Relaxed structures: CdSn2O2Br2

In CdSn2O2Br2, every Br atom was replaced by Cl or I. Each began in the structure of CdSn2O2Br2, and the atoms and the lattice relaxed within its symmetry.

CdSn2O2Br2 (C2/m), relaxed in rev-vdW-DF2 (VASP):
{"group": "C2/m", "cell": {"a": 12.573, "b": 3.788, "c": 8.201, "beta": 125.39}, "sites": [["Br", "4i", 0.0786, 0.5, 0.302], ["Cd", "2a", 0, 0, 0], ["O", "4i", 0.2009, 0, 0.0632], ["Sn", "4i", 0.1818, 0, 0.7799]]}

CdSn2O2Br2 (C2/m), relaxed in vdW-DF3-opt2 (Quantum ESPRESSO):
{"group": "C2/m", "cell": {"a": 12.515, "b": 3.774, "c": 8.188, "beta": 125.33}, "sites": [["Br", "4i", 0.0789, 0.5, 0.3013], ["Cd", "2a", 0, 0, 0], ["O", "4i", 0.2005, 0, 0.063], ["Sn", "4i", 0.1825, 0, 0.7807]]}

CdSn2O2Br2 (C2/m), relaxed in LDA (SIESTA):
{"group": "C2/m", "cell": {"a": 12.136, "b": 3.742, "c": 7.918, "beta": 126.34}, "sites": [["Br", "4i", 0.0825, 0.5, 0.311], ["Cd", "2a", 0, 0, 0], ["O", "4i", 0.2023, 0, 0.0676], ["Sn", "4i", 0.175, 0, 0.7674]]}

CdSn2O2Cl2 (C2/m), relaxed in r2SCAN+rVV10 (VASP):
{"group": "C2/m", "cell": {"a": 12.55, "b": 3.65, "c": 7.993, "beta": 126.22}, "sites": [["Cd", "2a", 0, 0, 0], ["Cl", "4i", 0.0824, 0.5, 0.2895], ["O", "4i", 0.2009, 0, 0.0627], ["Sn", "4i", 0.1801, 0, 0.7723]]}

CdSn2O2Cl2 (C2/m), relaxed in rev-vdW-DF2 (VASP):
{"group": "C2/m", "cell": {"a": 12.516, "b": 3.712, "c": 7.91, "beta": 125.72}, "sites": [["Cd", "2a", 0, 0, 0], ["Cl", "4i", 0.0771, 0.5, 0.2924], ["O", "4i", 0.201, 0, 0.0658], ["Sn", "4i", 0.1798, 0, 0.7689]]}

CdSn2O2Cl2 (C2/m), relaxed in vdW-DF3-opt2 (Quantum ESPRESSO):
{"group": "C2/m", "cell": {"a": 12.455, "b": 3.7, "c": 7.888, "beta": 125.62}, "sites": [["Cd", "2a", 0, 0, 0], ["Cl", "4i", 0.0785, 0.5, 0.2921], ["O", "4i", 0.2005, 0, 0.0655], ["Sn", "4i", 0.1809, 0, 0.7694]]}

CdSn2O2Cl2 (C2/m), relaxed in LDA (SIESTA):
{"group": "C2/m", "cell": {"a": 12.052, "b": 3.687, "c": 7.553, "beta": 126.09}, "sites": [["Cd", "2a", 0, 0, 0], ["Cl", "4i", 0.0813, 0.5, 0.3025], ["O", "4i", 0.2023, 0, 0.0709], ["Sn", "4i", 0.1751, 0, 0.7549]]}

CdSn2O2I2 (C2/m), relaxed in rev-vdW-DF2 (VASP):
{"group": "C2/m", "cell": {"a": 12.673, "b": 3.936, "c": 8.392, "beta": 122.92}, "sites": [["Cd", "2a", 0, 0, 0], ["I", "4i", 0.0729, 0.5, 0.3135], ["O", "4i", 0.199, 0, 0.06], ["Sn", "4i", 0.193, 0, 0.7956]]}

CdSn2O2I2 (C2/m), relaxed in vdW-DF3-opt2 (Quantum ESPRESSO):
{"group": "C2/m", "cell": {"a": 12.608, "b": 3.923, "c": 8.366, "beta": 122.87}, "sites": [["Cd", "2a", 0, 0, 0], ["I", "4i", 0.073, 0.5, 0.3136], ["O", "4i", 0.1986, 0, 0.06], ["Sn", "4i", 0.1933, 0, 0.7958]]}

CdSn2O2I2 (C2/m), relaxed in LDA (SIESTA):
{"group": "C2/m", "cell": {"a": 12.265, "b": 3.882, "c": 8.121, "beta": 123.83}, "sites": [["Cd", "2a", 0, 0, 0], ["I", "4i", 0.0763, 0.5, 0.3222], ["O", "4i", 0.1993, 0, 0.0634], ["Sn", "4i", 0.1883, 0, 0.7852]]}

CdSn2O2I2 (C2/m), held on the lattice of CdSn2O2Br2, relaxed in r2SCAN+rVV10 (VASP):
{"group": "C2/m", "cell": {"a": 12.6, "b": 3.735, "c": 8.28, "beta": 125.99}, "sites": [["Cd", "2a", 0, 0, 0], ["I", "4i", 0.0826, 0.5, 0.3246], ["O", "4i", 0.2004, 0, 0.0599], ["Sn", "4i", 0.183, 0, 0.7847]]}

CdSn2O2I2 (C2/m), held on the lattice of CdSn2O2Br2, relaxed in rev-vdW-DF2 (VASP):
{"group": "C2/m", "cell": {"a": 12.573, "b": 3.788, "c": 8.2, "beta": 125.39}, "sites": [["Cd", "2a", 0, 0, 0], ["I", "4i", 0.0814, 0.5, 0.3282], ["O", "4i", 0.1999, 0, 0.0625], ["Sn", "4i", 0.1835, 0, 0.7818]]}

CdSn2O2I2 (C2/m), held on the lattice of CdSn2O2Br2, relaxed in vdW-DF3-opt2 (Quantum ESPRESSO):
{"group": "C2/m", "cell": {"a": 12.514, "b": 3.774, "c": 8.188, "beta": 125.34}, "sites": [["Cd", "2a", 0, 0, 0], ["I", "4i", 0.0814, 0.5, 0.3279], ["O", "4i", 0.1995, 0, 0.0623], ["Sn", "4i", 0.1839, 0, 0.7824]]}

CdSn2O2I2 (C2/m), held on the lattice of CdSn2O2Br2, relaxed in LDA (SIESTA):
{"group": "C2/m", "cell": {"a": 12.134, "b": 3.742, "c": 7.917, "beta": 126.35}, "sites": [["Cd", "2a", 0, 0, 0], ["I", "4i", 0.0848, 0.5, 0.3347], ["O", "4i", 0.2014, 0, 0.0669], ["Sn", "4i", 0.178, 0, 0.771]]}
